Relaxed structures: Pbam PbZrO3(001) on I4/mmm SnF4(001)

1 cell of PbZrO3(001) on 4 of SnF4(001), with [100] along [110]; the film is strained by −2.2% and −2.6% in the plane and +2.1% along its normal. The learned potential PET-MAD placed the film on the substrate, for up to three pairs of terminations. DFT then relaxed up to 6 Å on each side of the interface, with the rest of the substrate held and the rest of the film rigid, and the same atoms of each slab alone.

The interface (80 F, 72 O, 24 Pb, 20 Sn and 24 Zr atoms), relaxed in r2SCAN+rVV10:
220
Lattice="4.0647 4.0647 0 -8.1294 8.1294 0 0 0 60.48" pbc="T T F"
F -0.011 4.065 7.918
F 4.053 4.065 7.918
F -4.076 8.13 7.918
F -0.011 8.13 7.918
F -0.002 2.03 9.78
F -2.037 4.061 9.781
Sn -0.004 4.061 9.795
F 2.028 4.061 9.781
Sn 4.061 4.061 9.795
F -4.066 6.095 9.78
F -0.002 6.095 9.78
F -6.101 8.126 9.781
Sn -4.068 8.126 9.795
F -2.037 8.126 9.781
Sn -0.004 8.126 9.795
F -4.066 10.159 9.78
F -0.004 4.067 11.686
F 4.061 4.067 11.686
F -4.069 8.132 11.686
F -0.004 8.132 11.686
F -2.034 2.034 11.818
F 2.03 2.034 11.818
F -6.099 6.099 11.818
F -2.034 6.099 11.818
Sn -2.032 2.032 13.71
F 0 2.032 13.71
Sn 2.032 2.032 13.71
F -2.032 4.065 13.71
F 2.032 4.065 13.71
Sn -6.097 6.097 13.71
F -4.065 6.097 13.71
Sn -2.032 6.097 13.71
F 0 6.097 13.71
F -6.097 8.129 13.71
F -2.032 8.129 13.71
F -4.065 10.162 13.71
F 0 0 15.613
F -2.032 2.032 15.61
F 2.032 2.032 15.61
F -4.065 4.065 15.613
F 0 4.065 15.613
F -6.097 6.097 15.61
F -2.032 6.097 15.61
F -4.065 8.129 15.613
Sn 0 0 17.513
F 0 2.032 17.513
Sn -4.065 4.065 17.513
F -2.032 4.065 17.513
Sn 0 4.065 17.513
F 2.032 4.065 17.513
F -4.065 6.097 17.513
F 0 6.097 17.513
F -6.097 8.129 17.513
Sn -4.065 8.129 17.513
F -2.032 8.129 17.513
F -4.065 10.162 17.513
F 0 0 19.413
F -2.032 2.032 19.416
F 2.032 2.032 19.416
F -4.065 4.065 19.413
F 0 4.065 19.413
F -6.097 6.097 19.416
F -2.032 6.097 19.416
F -4.065 8.129 19.413
Sn -2.032 2.032 21.316
F 0 2.032 21.316
Sn 2.032 2.032 21.316
F -2.032 4.065 21.316
F 2.032 4.065 21.316
Sn -6.097 6.097 21.316
F -4.065 6.097 21.316
Sn -2.032 6.097 21.316
F 0 6.097 21.316
F -6.097 8.129 21.316
F -2.032 8.129 21.316
F -4.065 10.162 21.316
F -2.029 2.03 23.222
F 2.028 2.036 23.222
F -4.02 4.02 23.198
F -0.044 4.109 23.203
F -6.093 6.094 23.221
F -2.034 6.1 23.221
F -8.085 8.087 23.202
F -4.109 8.173 23.196
Sn -4.064 4.065 25.097
Sn 0 4.066 25.103
F -4.062 6.099 25.136
Sn -8.127 8.129 25.101
Sn -4.064 8.131 25.095
F -2.03 8.133 25.134
F 0.006 2.032 25.153
F 2.032 4.07 25.151
F -2.033 4.062 25.334
F -0.005 6.099 25.341
F -6.095 8.124 25.34
F -4.067 10.161 25.331
F 0.129 3.902 27.043
F -4.215 4.229 27.033
F 3.902 4.193 27.042
F -3.901 7.984 27.032
O 0.465 6.164 29.046
O -6.034 8.601 29.044
O -1.974 4.52 29.162
O -3.611 10.223 29.165
Zr -3.968 4.058 29.302
Zr -0.002 4.19 29.305
Zr -8.008 8.131 29.303
Zr -4.075 8.226 29.299
O -0.073 2.133 29.612
O 2.13 3.994 29.61
O -4.263 6.157 29.556
O -1.976 7.936 29.563
Pb 1.921 2.043 31.161
Pb -6.016 6.048 31.177
Pb 2.04 5.989 31.164
Pb -2.079 6.186 31.183
O -3.819 3.826 31.311
O -0.113 4.508 31.317
O -7.69 8.02 31.314
O -4.309 8.377 31.308
O 0.24 2.101 33.111
O 2.097 4.312 33.109
O -4.235 6.125 33.139
O -2.008 7.963 33.125
Zr -4.009 4.123 33.391
Zr 0.021 4.094 33.395
Zr -8.101 8.154 33.389
Zr -4.011 8.187 33.386
O -1.989 4.11 33.722
O -4.016 10.209 33.715
O 0.04 6.146 33.826
O -6.052 8.181 33.824
O -0.142 0.373 35.483
O 0.398 3.934 35.483
Pb 1.903 6.006 35.482
Pb -5.934 6.316 35.484
Pb -1.813 6.285 35.484
O -3.835 7.859 35.483
O -0.309 8.358 35.483
Pb -6.163 10.029 35.483
O 0.045 6.146 37.141
O -6.052 8.184 37.142
O -1.987 4.11 37.386
O -4.018 10.21 37.405
Zr 0.032 0.04 37.568
Zr -4.004 4.127 37.568
Zr 0.031 4.1 37.567
Zr -4.004 8.185 37.567
O 0.303 2.115 37.844
O -4.289 6.112 37.836
O -2.019 7.915 37.845
O 2.11 4.37 37.851
Pb 1.948 1.965 39.663
O -0.019 4.569 39.664
Pb 1.98 5.99 39.663
Pb -5.921 6.253 39.666
Pb -1.885 6.298 39.666
O 0.103 7.73 39.663
O -7.628 8.126 39.664
O -4.474 8.223 39.664
O 0.308 2.115 41.484
O 2.109 4.378 41.481
O -4.287 6.112 41.493
O -2.019 7.914 41.483
Zr 0.031 0.04 41.762
Zr -4.004 4.127 41.76
Zr 0.032 4.1 41.762
Zr -4.004 8.186 41.761
O -1.987 4.106 41.942
O -4.019 10.211 41.923
O 0.04 6.146 42.189
O -6.052 8.181 42.186
O -0.142 0.373 43.845
O 0.398 3.934 43.845
Pb 1.903 6.006 43.844
Pb -5.934 6.316 43.847
Pb -1.813 6.285 43.846
O -3.835 7.859 43.845
O -0.309 8.358 43.845
Pb -6.163 10.029 43.846
O 0.045 6.146 45.504
O -6.052 8.184 45.504
O -1.987 4.11 45.749
O -4.018 10.21 45.767
Zr 0.032 0.04 45.93
Zr -4.004 4.127 45.93
Zr 0.031 4.1 45.929
Zr -4.004 8.185 45.929
O 0.303 2.115 46.206
O 2.11 4.37 46.213
O -4.289 6.112 46.198
O -2.019 7.915 46.208
Pb 1.941 2.017 48.019
Pb 2.014 6.005 48.022
Pb -5.928 6.239 48.011
Pb -1.893 6.276 48.014
O 0.172 7.645 47.994
O -4.553 8.301 47.995
O 0.057 4.466 48.082
O -7.731 8.193 48.083
O -3.968 6.075 49.512
O -2.057 8.225 49.512
Zr -4.037 4.131 50.043
Zr -4.004 8.16 50.044
O 0.615 2.104 50.051
O 2.101 4.684 50.05
Zr -0.051 4.118 50.172
Zr -8.082 8.086 50.17
O -2.038 3.692 50.323
O -4.44 10.161 50.318
O -0.47 6.15 50.577
O -6.048 7.661 50.572
O -3.616 7.521 52.008
O -0.613 8.585 52.006
O -0.137 0.517 52.167
Pb 1.688 2.011 52.165
O 0.517 3.93 52.167
Pb 2.007 5.75 52.172
Pb -5.567 6.512 52.516
Pb -1.625 6.634 52.521

The strained slab of Pbam PbZrO3(001) alone (72 O, 24 Pb and 24 Zr atoms), relaxed in r2SCAN+rVV10:
120
Lattice="4.0647 4.0647 0 -8.1294 8.1294 0 0 0 38.4" pbc="T T F"
O 0.143 6.147 7.284
O -6.051 8.283 7.282
O -1.989 4.214 7.765
O -3.912 10.208 7.77
Zr 0.022 4.246 7.927
Zr 0.062 8.053 7.906
Zr -7.952 8.155 7.924
Zr -4.146 8.192 7.904
O -4.234 6.072 8.047
O 0.146 2.164 8.132
O 2.16 4.212 8.127
O -2.061 7.964 8.057
Pb -1.904 1.98 9.784
Pb 1.974 2.164 9.781
Pb -5.975 6.041 9.753
Pb -2.084 6.229 9.763
O -0.063 4.588 9.881
O 0.115 7.75 9.868
O -7.609 8.069 9.878
O -4.449 8.247 9.866
O 0.248 2.118 11.618
O 2.115 4.319 11.619
O -4.274 6.103 11.676
O -2.031 7.924 11.663
Zr -4.023 4.113 11.974
Zr 0.033 4.116 11.978
Zr -8.08 8.167 11.973
Zr -4.021 8.173 11.969
O -1.992 4.102 12.15
O -4.024 10.206 12.148
O 0.038 6.145 12.395
O -6.053 8.18 12.393
O -0.143 0.372 14.051
O 0.397 3.933 14.052
Pb 1.902 6.005 14.05
Pb -5.936 6.315 14.053
Pb -1.815 6.284 14.052
O -3.836 7.858 14.051
O -0.31 8.357 14.051
Pb -6.164 10.028 14.052
O 0.044 6.145 15.71
O -6.053 8.183 15.711
O -1.988 4.109 15.955
O -4.019 10.209 15.973
Zr 0.031 0.039 16.137
Zr -4.005 4.126 16.137
Zr 0.029 4.099 16.136
Zr -4.005 8.184 16.135
O 0.302 2.114 16.413
O 2.108 4.369 16.419
O -4.29 6.111 16.405
O -2.02 7.914 16.414
Pb 1.946 1.964 18.231
O -0.02 4.568 18.233
Pb 1.979 5.989 18.231
Pb -5.922 6.252 18.235
Pb -1.886 6.298 18.234
O 0.102 7.729 18.232
O -7.629 8.125 18.233
O -4.476 8.222 18.233
O 2.108 4.377 20.05
O 0.307 2.114 20.052
O -4.288 6.111 20.061
O -2.02 7.913 20.052
Zr 0.03 0.039 20.331
Zr -4.005 4.126 20.328
Zr 0.03 4.099 20.33
Zr -4.006 8.185 20.329
O -1.988 4.105 20.511
O -4.021 10.21 20.492
O 0.038 6.145 20.757
O -6.053 8.18 20.755
O -0.143 0.372 22.414
O 0.397 3.933 22.414
Pb 1.902 6.005 22.413
Pb -5.936 6.315 22.415
Pb -1.815 6.284 22.415
O -3.836 7.858 22.414
O -0.31 8.357 22.414
Pb -6.164 10.028 22.414
O 0.044 6.145 24.072
O -6.053 8.183 24.073
O -1.988 4.109 24.317
O -4.019 10.209 24.335
Zr 0.031 0.039 24.499
Zr -4.005 4.126 24.499
Zr 0.029 4.099 24.498
Zr -4.005 8.184 24.498
O 0.302 2.114 24.775
O 2.108 4.369 24.782
O -4.29 6.111 24.767
O -2.02 7.914 24.776
Pb 1.94 2.016 26.588
Pb 2.013 6.004 26.59
Pb -5.93 6.238 26.58
Pb -1.894 6.275 26.583
O 0.17 7.644 26.563
O -4.554 8.3 26.563
O 0.055 4.465 26.651
O -7.732 8.192 26.651
O -3.969 6.074 28.081
O -2.059 8.224 28.081
O 0.614 2.103 28.62
Zr -4.038 4.13 28.612
O 2.1 4.683 28.619
Zr -4.005 8.159 28.613
Zr -0.053 4.117 28.74
Zr -8.083 8.085 28.739
O -2.039 3.691 28.892
O -4.442 10.16 28.887
O -0.471 6.149 29.146
O -6.05 7.66 29.141
O -3.617 7.519 30.576
O -0.614 8.584 30.574
O -0.139 0.516 30.736
Pb 1.686 2.01 30.734
O 0.516 3.929 30.736
Pb 2.005 5.749 30.741
Pb -5.568 6.511 31.085
Pb -1.626 6.633 31.089

The interface (80 F, 72 O, 24 Pb, 20 Sn and 24 Zr atoms), relaxed in r2SCAN+rVV10:
220
Lattice="4.0647 4.0647 0 -8.1294 8.1294 0 0 0 57.6" pbc="T T F"
F -0.011 4.065 6.571
F 4.053 4.065 6.571
F -4.076 8.13 6.571
F -0.011 8.13 6.571
F -0.002 2.03 8.433
F -2.037 4.061 8.434
Sn -0.004 4.061 8.448
F 2.028 4.061 8.434
Sn 4.061 4.061 8.448
F -4.066 6.095 8.433
F -0.002 6.095 8.433
F -6.101 8.126 8.434
Sn -4.068 8.126 8.448
F -2.037 8.126 8.434
Sn -0.004 8.126 8.448
F -4.066 10.159 8.433
F -0.004 4.067 10.339
F 4.061 4.067 10.339
F -4.069 8.132 10.339
F -0.004 8.132 10.339
F -2.034 2.034 10.472
F 2.03 2.034 10.472
F -6.099 6.099 10.472
F -2.034 6.099 10.472
Sn -2.032 2.032 12.363
F 0 2.032 12.363
Sn 2.032 2.032 12.363
F -2.032 4.065 12.363
F 2.032 4.065 12.363
Sn -6.097 6.097 12.363
F -4.065 6.097 12.363
Sn -2.032 6.097 12.363
F 0 6.097 12.363
F -6.097 8.129 12.363
F -2.032 8.129 12.363
F -4.065 10.162 12.363
F 0 0 14.266
F -2.032 2.032 14.263
F 2.032 2.032 14.263
F -4.065 4.065 14.266
F 0 4.065 14.266
F -6.097 6.097 14.263
F -2.032 6.097 14.263
F -4.065 8.129 14.266
Sn 0 0 16.166
F 0 2.032 16.166
Sn -4.065 4.065 16.166
F -2.032 4.065 16.166
Sn 0 4.065 16.166
F 2.032 4.065 16.166
F -4.065 6.097 16.166
F 0 6.097 16.166
F -6.097 8.129 16.166
Sn -4.065 8.129 16.166
F -2.032 8.129 16.166
F -4.065 10.162 16.166
F 0 0 18.066
F -2.032 2.032 18.069
F 2.032 2.032 18.069
F -4.065 4.065 18.066
F 0 4.065 18.066
F -6.097 6.097 18.069
F -2.032 6.097 18.069
F -4.065 8.129 18.066
Sn -2.032 2.032 19.969
F 0 2.032 19.969
Sn 2.032 2.032 19.969
F -2.032 4.065 19.969
F 2.032 4.065 19.969
Sn -6.097 6.097 19.969
F -4.065 6.097 19.969
Sn -2.032 6.097 19.969
F 0 6.097 19.969
F -6.097 8.129 19.969
F -2.032 8.129 19.969
F -4.065 10.162 19.969
F -0.042 0.048 21.858
F -2.036 2.038 21.875
F 0.053 4.029 21.855
F -4.112 4.117 21.863
F -6.099 6.103 21.875
F -2.027 6.094 21.875
F -4.009 8.09 21.864
F -6.091 10.16 21.874
Sn 0.01 0.013 23.756
Sn -4.054 4.078 23.762
F -2.02 4.069 23.786
Sn 0.012 4.076 23.753
F 0 6.109 23.802
F -6.089 8.131 23.788
Sn -4.054 8.141 23.762
F -4.06 10.175 23.802
F 0.016 2.044 23.986
F 2.043 4.083 23.99
F -4.052 6.109 23.995
F -2.022 8.144 24.006
F -3.862 3.931 25.693
F -0.136 4.224 25.689
F -7.968 8.001 25.692
F -4.238 8.299 25.693
O -2.034 8.225 27.688
O -0.375 2.038 27.762
O 2.03 3.706 27.772
O -3.97 6.109 27.813
Zr -0.04 0.085 27.967
Zr 0.072 4.024 27.961
Zr -4.035 8.092 27.967
Zr -0.071 8.159 27.962
O 0.083 6.083 28.163
O -6.109 8.257 28.162
O -2.034 4.146 28.339
O -3.966 10.184 28.349
Pb -1.996 2.208 29.832
Pb -2.043 5.987 29.808
Pb -5.934 10.212 29.844
Pb -2.161 10.17 29.853
O 0.237 3.792 29.985
O 3.798 4.328 29.988
O -3.789 7.926 29.992
O -0.285 8.339 29.989
O -2.025 4.253 31.625
O -3.876 10.194 31.641
Zr -4.069 4.076 32.048
Zr 0.006 4.08 32.048
O 0.186 6.107 31.996
O -6.094 8.341 31.955
Zr 0.006 0.029 32.056
Zr -4.062 8.143 32.056
O -0.349 2.021 32.384
O 2.005 3.733 32.371
O -3.985 6.146 32.44
O -1.996 8.226 32.473
Pb -2.173 5.989 34.15
Pb -2.141 10.014 34.15
Pb -1.912 2.147 34.153
Pb 2.124 2.193 34.153
O -3.62 4.021 34.151
O -0.466 4.118 34.151
O -4.14 8.593 34.151
O -4.017 11.754 34.151
O -0.279 2.007 35.98
O 1.99 3.809 35.97
O -3.812 6.139 35.971
O -2.011 8.402 35.968
Zr 0.005 0.022 36.247
Zr 0.004 4.081 36.248
Zr -4.089 8.124 36.249
Zr -0.025 8.129 36.249
O -0.011 6.106 36.41
O -6.108 8.13 36.43
O -2.043 4.075 36.673
O -4.081 10.17 36.676
Pb -1.926 2.211 38.334
O 0.173 3.754 38.332
O 3.7 4.252 38.332
O -4.263 4.397 38.332
Pb -2.154 5.924 38.333
O -3.723 7.958 38.332
Pb -2.218 10.031 38.331
Pb -5.934 10.309 38.333
O -2.043 4.079 39.992
O -4.076 10.171 39.991
O -6.108 8.134 40.236
O -0.009 6.105 40.254
Zr 0.005 0.022 40.417
Zr 0.004 4.08 40.416
Zr -4.09 8.124 40.416
Zr -0.024 8.129 40.417
O -0.28 2.006 40.685
O 1.99 3.81 40.695
O -3.818 6.139 40.693
O -2.011 8.394 40.7
Pb -1.912 2.147 42.516
Pb 2.124 2.193 42.515
O -3.62 4.021 42.514
O -0.466 4.118 42.513
Pb -2.173 5.989 42.512
O -4.14 8.593 42.514
Pb -2.141 10.014 42.512
O -4.017 11.754 42.513
O -0.279 2.007 44.342
O 1.99 3.809 44.333
O -3.812 6.139 44.333
O -2.011 8.402 44.331
Zr 0.005 0.022 44.609
Zr 0.004 4.081 44.61
Zr -4.089 8.124 44.611
Zr -0.025 8.129 44.612
O -0.011 6.106 44.772
O -6.108 8.13 44.792
O -2.043 4.075 45.036
O -4.081 10.17 45.038
Pb -1.948 2.204 46.676
O 0.212 3.755 46.692
O 3.722 4.292 46.692
O -4.297 4.395 46.692
Pb -2.138 5.937 46.676
O -3.742 7.918 46.692
Pb -2.216 10.068 46.677
Pb -5.942 10.27 46.676
O -2.044 4.073 48.19
O -4.079 10.168 48.19
O -0.009 6.106 48.682
O -6.108 8.131 48.672
Zr -4.071 4.086 48.78
Zr -0.017 4.061 48.777
Zr 4.042 4.067 48.777
Zr -4.067 8.143 48.778
O -0.508 1.972 49.109
O 1.953 3.575 49.116
O -3.579 6.172 49.114
O -1.976 8.635 49.116
O -3.446 3.95 50.783
O -0.646 4.191 50.78
O -4.208 8.768 50.781
O -3.95 11.57 50.78
Pb -1.871 2.321 50.991
Pb -2.221 5.817 50.998
Pb -2.332 9.988 50.999
Pb -5.825 10.354 51.001

The strained slab of Pbam PbZrO3(001) alone (72 O, 24 Pb and 24 Zr atoms), relaxed in r2SCAN+rVV10:
120
Lattice="4.0647 4.0647 0 -8.1294 8.1294 0 0 0 38.4" pbc="T T F"
O 0.006 2.073 7.475
O 2.055 4.088 7.457
O -3.779 6.087 7.683
O -2.061 8.434 7.688
O -0.186 6.089 7.813
O -6.127 7.96 7.829
Zr -0.072 0.147 7.927
Zr 0.131 4.016 7.923
Zr -4.093 8.085 7.938
Zr -0.061 8.12 7.932
O -2.03 3.976 8.222
O -4.173 10.18 8.227
Pb -2.054 5.956 9.565
Pb -2.193 10.156 9.573
O -0.247 0.283 9.908
O 0.27 3.863 9.906
O -3.94 7.905 9.9
O -0.238 8.266 9.898
Pb -2.001 2.247 9.999
Pb -5.897 10.212 9.998
O -2.019 4.2 11.516
O -3.957 10.195 11.513
O 0.217 6.119 11.918
O -6.097 8.361 11.895
Zr -4.078 4.1 11.999
Zr -0.005 4.109 12.015
Zr -8.103 8.145 12.02
Zr -4.053 8.134 12.007
O -0.394 2.018 12.199
O 1.997 3.697 12.211
O -3.952 6.146 12.347
O -2.003 8.262 12.347
Pb -1.913 2.148 14.088
Pb 2.123 2.194 14.088
O -3.62 4.021 14.087
O -0.466 4.119 14.086
Pb -2.174 5.99 14.085
O -4.14 8.594 14.086
Pb -2.141 10.015 14.085
O -4.018 11.755 14.086
O -0.279 2.007 15.915
O 1.989 3.81 15.905
O -3.813 6.14 15.906
O -2.012 8.403 15.903
Zr 0.004 0.023 16.182
Zr 0.004 4.081 16.183
Zr -4.09 8.125 16.184
Zr -0.025 8.13 16.184
O -0.011 6.106 16.345
O -6.108 8.131 16.365
O -2.044 4.076 16.608
O -4.082 10.171 16.611
Pb -1.927 2.211 18.269
O 0.173 3.755 18.267
O 3.699 4.253 18.267
O -4.263 4.397 18.267
Pb -2.155 5.925 18.268
O -3.724 7.959 18.267
Pb -2.218 10.031 18.266
Pb -5.935 10.31 18.268
O -2.044 4.08 19.927
O -4.077 10.171 19.926
O -0.01 6.106 20.189
O -6.109 8.135 20.171
Zr 0.004 0.023 20.353
Zr 0.004 4.081 20.351
Zr -4.091 8.125 20.352
Zr -0.025 8.129 20.352
O -0.281 2.007 20.621
O 1.989 3.811 20.63
O -3.818 6.14 20.628
O -2.012 8.395 20.635
O -3.62 4.021 22.449
O -0.466 4.119 22.448
Pb -2.174 5.99 22.447
O -4.14 8.594 22.449
Pb -2.141 10.015 22.447
O -4.018 11.755 22.448
Pb -1.913 2.148 22.451
Pb 2.123 2.194 22.45
O -0.279 2.007 24.277
O 1.989 3.81 24.268
O -3.813 6.14 24.268
O -2.012 8.403 24.266
Zr 0.004 0.023 24.544
Zr 0.004 4.081 24.545
Zr -4.09 8.125 24.546
Zr -0.025 8.13 24.547
O -0.011 6.106 24.707
O -6.108 8.131 24.727
O -2.044 4.076 24.971
O -4.082 10.171 24.973
Pb -1.949 2.205 26.611
O 0.211 3.755 26.627
O 3.722 4.293 26.628
O -4.298 4.396 26.627
Pb -2.139 5.938 26.611
O -3.743 7.918 26.627
Pb -2.217 10.068 26.612
Pb -5.943 10.27 26.611
O -2.045 4.074 28.125
O -4.079 10.169 28.125
O -0.01 6.106 28.617
O -6.109 8.132 28.607
Zr -4.071 4.087 28.715
Zr -0.018 4.062 28.713
Zr 4.041 4.068 28.712
Zr -4.068 8.143 28.713
O -0.509 1.973 29.044
O -3.58 6.173 29.049
O 1.953 3.576 29.051
O -1.977 8.636 29.052
O -3.447 3.95 30.718
O -0.646 4.192 30.715
O -4.208 8.769 30.716
O -3.95 11.571 30.715
Pb -1.872 2.322 30.926
Pb -2.221 5.818 30.933
Pb -2.332 9.989 30.934
Pb -5.825 10.355 30.936

The interface (80 F, 72 O, 24 Pb, 20 Sn and 24 Zr atoms), relaxed in r2SCAN+rVV10:
220
Lattice="4.0647 4.0647 0 -8.1294 8.1294 0 0 0 60.48" pbc="T T F"
F -0.011 4.065 7.789
F 4.053 4.065 7.789
F -4.076 8.13 7.789
F -0.011 8.13 7.789
F -0.002 2.03 9.651
F -2.037 4.061 9.652
Sn -0.004 4.061 9.666
F 2.028 4.061 9.652
Sn 4.061 4.061 9.666
F -4.066 6.095 9.651
F -0.002 6.095 9.651
F -6.101 8.126 9.652
Sn -4.068 8.126 9.666
F -2.037 8.126 9.652
Sn -0.004 8.126 9.666
F -4.066 10.159 9.651
F -0.004 4.067 11.557
F 4.061 4.067 11.557
F -4.069 8.132 11.557
F -0.004 8.132 11.557
F -2.034 2.034 11.689
F 2.03 2.034 11.689
F -6.099 6.099 11.689
F -2.034 6.099 11.689
Sn -2.032 2.032 13.581
F 0 2.032 13.581
Sn 2.032 2.032 13.581
F -2.032 4.065 13.581
F 2.032 4.065 13.581
Sn -6.097 6.097 13.581
F -4.065 6.097 13.581
Sn -2.032 6.097 13.581
F 0 6.097 13.581
F -6.097 8.129 13.581
F -2.032 8.129 13.581
F -4.065 10.162 13.581
F 0 0 15.484
F -2.032 2.032 15.481
F 2.032 2.032 15.481
F -4.065 4.065 15.484
F 0 4.065 15.484
F -6.097 6.097 15.481
F -2.032 6.097 15.481
F -4.065 8.129 15.484
Sn 0 0 17.384
F 0 2.032 17.384
Sn -4.065 4.065 17.384
F -2.032 4.065 17.384
Sn 0 4.065 17.384
F 2.032 4.065 17.384
F -4.065 6.097 17.384
F 0 6.097 17.384
F -6.097 8.129 17.384
Sn -4.065 8.129 17.384
F -2.032 8.129 17.384
F -4.065 10.162 17.384
F 0 0 19.284
F -2.032 2.032 19.287
F 2.032 2.032 19.287
F -4.065 4.065 19.284
F 0 4.065 19.284
F -6.097 6.097 19.287
F -2.032 6.097 19.287
F -4.065 8.129 19.284
Sn -2.032 2.032 21.187
F 0 2.032 21.187
Sn 2.032 2.032 21.187
F -2.032 4.065 21.187
F 2.032 4.065 21.187
Sn -6.097 6.097 21.187
F -4.065 6.097 21.187
Sn -2.032 6.097 21.187
F 0 6.097 21.187
F -6.097 8.129 21.187
F -2.032 8.129 21.187
F -4.065 10.162 21.187
F 0 0.011 23.076
F -2.027 2.035 23.092
F 2.034 2.036 23.093
F -4.063 4.075 23.101
F 0.008 4.074 23.101
F -6.099 6.105 23.092
F -2.033 6.102 23.091
F -4.067 8.144 23.096
Sn 0.004 0.019 24.963
Sn -4.061 4.084 24.989
Sn 0.002 4.084 24.989
Sn -4.059 8.148 24.984
F 0.006 2.049 25.074
F -2.029 4.081 25.077
F 2.037 4.08 25.095
F -4.064 6.117 25.069
F 0.004 6.115 25.072
F -6.094 8.143 25.089
F -2.028 8.143 25.077
F -4.065 10.182 25.075
F 0.008 0.027 26.871
F -4.06 4.09 26.885
F -0.023 4.09 26.89
F -4.037 8.143 26.886
Pb 2.347 4.361 29.244
Pb -1.875 4.42 29.295
Pb -2.181 7.936 29.284
Pb -6.392 8.005 29.251
O -3.427 6.073 29.523
O -0.628 6.287 29.525
O 0.177 1.492 29.551
O -4.225 10.876 29.556
O -0.503 4.075 31.224
O 1.978 5.663 31.201
O -6.024 6.698 31.206
O -3.546 8.288 31.216
Zr 0.004 2.11 31.521
Zr -4.051 6.202 31.496
Zr 0.006 6.163 31.495
Zr -4.051 10.252 31.522
O -4.045 4.15 31.618
O 2.041 2.111 31.728
O 0.008 0.084 32.123
O -2.022 6.186 32.091
O -0.362 2.336 33.616
Pb -1.922 4.315 33.593
Pb 2.203 4.26 33.601
O 0.224 5.847 33.604
O -4.268 6.524 33.605
Pb -2.123 8.047 33.595
Pb -6.248 8.108 33.599
O -3.689 10.025 33.617
O 0.008 0.086 35.259
O -2.023 6.189 35.26
O 2.041 2.115 35.504
O -4.054 4.15 35.522
Zr 0.024 2.132 35.685
Zr -4.069 6.174 35.685
Zr 0.024 6.19 35.684
Zr -4.07 10.234 35.684
O -0.26 4.116 35.953
O 2.009 5.92 35.963
O -6.056 6.439 35.968
O -3.798 8.249 35.961
O 0.067 1.67 37.781
Pb -1.892 4.257 37.783
Pb 2.143 4.303 37.783
O -3.6 6.131 37.782
O -0.446 6.228 37.781
Pb -6.185 8.059 37.78
Pb -2.153 8.099 37.78
O -4.12 10.703 37.781
O -0.259 4.117 39.61
O 2.01 5.919 39.6
O -6.056 6.447 39.598
O -3.793 8.249 39.601
Zr 0.025 2.132 39.877
Zr -4.07 6.174 39.88
Zr 0.024 6.19 39.878
Zr -4.069 10.234 39.879
O -4.056 4.151 40.04
O 2.042 2.11 40.06
O 0.003 0.085 40.306
O -2.023 6.185 40.304
O -0.345 2.297 41.962
Pb -1.906 4.321 41.964
Pb 2.215 4.29 41.963
O 0.193 5.864 41.962
O -4.243 6.507 41.962
Pb -2.134 8.034 41.963
Pb -6.263 8.076 41.961
O -3.703 10.068 41.963
O 0.008 0.086 43.621
O -2.023 6.189 43.622
O 2.041 2.115 43.866
O -4.054 4.15 43.884
Zr 0.024 2.132 44.048
Zr -4.069 6.174 44.047
Zr 0.024 6.19 44.046
Zr -4.07 10.234 44.047
O -0.26 4.116 44.316
O 2.009 5.92 44.325
O -6.056 6.439 44.33
O -3.798 8.249 44.324
O 0.067 1.67 46.143
Pb -1.892 4.257 46.146
Pb 2.143 4.303 46.145
O -3.6 6.131 46.144
O -0.446 6.228 46.143
Pb -6.185 8.059 46.142
Pb -2.153 8.099 46.142
O -4.12 10.703 46.144
O -0.259 4.117 47.972
O 2.01 5.919 47.963
O -6.056 6.447 47.961
O -3.793 8.249 47.963
Zr 0.014 2.131 48.229
Zr -4.068 6.181 48.236
Zr 0.021 6.185 48.236
Zr -4.062 10.236 48.23
O -4.056 4.15 48.328
O 2.041 2.115 48.362
O 0.006 0.086 48.754
O -2.024 6.184 48.753
O -0.196 2.376 50.33
O 0.273 5.99 50.331
O -4.32 6.374 50.331
O -3.847 9.988 50.329
Pb 2.244 4.173 50.442
Pb -2 4.351 50.449
Pb -6.297 8.193 50.437
Pb -2.049 8.009 50.453
O 0.009 0.084 51.956
O -2.022 6.18 51.961
Zr -0.017 2.233 52.302
Zr -4.176 6.207 52.305
Zr 0.127 6.157 52.305
Zr -4.03 10.131 52.301
O 2.043 2.114 52.39
O -4.056 4.149 52.396
O -0.201 4.179 52.66
O 2.072 5.968 52.67
O -6.119 6.393 52.676
O -3.838 8.182 52.656
